Relaxed structures from a DFT study of the reaction RuCp2* + H* → Ru(Cp)* + CpH* on Ru(0001) precovered with 10.1 H per nm²

They can include metastable forms and reference structures, such as a clean host or a free molecule. Learned potentials proposed many of the starting structures, and made any amorphous part.

A slab (H16Ru100), relaxed in rev-vdW-DF2 with the first 50 atoms held:
116
Lattice="13.5531 0 0 -6.7765 11.7373 0 0 0 27.5" pbc="T T F"
Ru 0 1.565 6
Ru 2.711 1.565 6
Ru 5.421 1.565 6
Ru 8.132 1.565 6
Ru 10.842 1.565 6
Ru -1.355 3.912 6
Ru 1.355 3.912 6
Ru 4.066 3.912 6
Ru 6.777 3.912 6
Ru 9.487 3.912 6
Ru -2.711 6.26 6
Ru 0 6.26 6
Ru 2.711 6.26 6
Ru 5.421 6.26 6
Ru 8.132 6.26 6
Ru -4.066 8.607 6
Ru -1.355 8.607 6
Ru 1.355 8.607 6
Ru 4.066 8.607 6
Ru 6.776 8.607 6
Ru -5.421 10.955 6
Ru -2.711 10.955 6
Ru 0 10.955 6
Ru 2.711 10.955 6
Ru 5.421 10.955 6
Ru 1.355 0.782 8.138
Ru 4.066 0.782 8.138
Ru 6.777 0.782 8.138
Ru 9.487 0.782 8.138
Ru 12.198 0.782 8.138
Ru 0 3.13 8.138
Ru 2.711 3.13 8.138
Ru 5.421 3.13 8.138
Ru 8.132 3.13 8.138
Ru 10.843 3.13 8.138
Ru -1.355 5.477 8.138
Ru 1.355 5.477 8.138
Ru 4.066 5.477 8.138
Ru 6.777 5.477 8.138
Ru 9.487 5.477 8.138
Ru -2.711 7.825 8.138
Ru 0 7.825 8.138
Ru 2.711 7.825 8.138
Ru 5.421 7.825 8.138
Ru 8.132 7.825 8.138
Ru -4.066 10.172 8.138
Ru -1.355 10.172 8.138
Ru 1.355 10.172 8.138
Ru 4.066 10.172 8.138
Ru 6.777 10.172 8.138
Ru 1.361 8.603 10.249
Ru -0.004 1.566 10.264
Ru 2.712 1.567 10.272
Ru 5.422 1.563 10.271
Ru 8.137 1.563 10.271
Ru 10.848 1.561 10.261
Ru -1.354 3.913 10.261
Ru 1.356 3.913 10.266
Ru 4.066 3.915 10.269
Ru 6.777 3.91 10.265
Ru 9.489 3.909 10.258
Ru -2.711 6.257 10.265
Ru -0.002 6.262 10.265
Ru 2.712 6.262 10.26
Ru 5.425 6.256 10.255
Ru 8.136 6.266 10.255
Ru -4.068 8.605 10.264
Ru -1.353 8.605 10.264
Ru 4.066 8.606 10.273
Ru 6.772 8.61 10.263
Ru 5.423 10.95 10.263
Ru -5.416 10.955 10.252
Ru -2.709 10.953 10.27
Ru 0.004 10.953 10.267
Ru 2.708 10.953 10.261
Ru 12.199 0.754 12.344
Ru 6.795 5.491 12.338
Ru 0.034 7.845 12.343
Ru 2.7 7.827 12.324
Ru 5.422 7.819 12.343
Ru 8.107 7.823 12.339
Ru 1.365 10.14 12.34
Ru 4.066 10.18 12.343
Ru 6.786 10.175 12.34
Ru 1.335 0.759 12.361
Ru 4.063 0.779 12.393
Ru 6.786 0.755 12.395
Ru 9.512 0.751 12.366
Ru 0.003 3.103 12.39
Ru 2.72 3.13 12.391
Ru 5.439 3.144 12.393
Ru 10.825 3.119 12.39
Ru 8.129 3.154 12.366
Ru -1.331 5.489 12.389
Ru 1.369 5.508 12.362
Ru 4.064 5.52 12.364
Ru 9.445 5.473 12.362
Ru -2.709 7.843 12.393
Ru -4.094 10.168 12.361
Ru -1.337 10.165 12.365
H 1.336 2.334 13.426
H 12.188 2.333 13.418
H 4.071 2.353 13.431
H 6.785 2.366 13.423
H 9.501 2.356 13.421
H 0.004 4.707 13.413
H 10.825 4.691 13.397
H 2.714 4.756 13.423
H 5.44 4.753 13.414
H 9.451 7.043 13.412
H -1.34 7.058 13.414
H -2.718 9.368 13.425
H 5.422 9.384 13.415
H -4.118 11.707 13.43
H -1.339 11.723 13.436
H 1.389 11.691 13.423
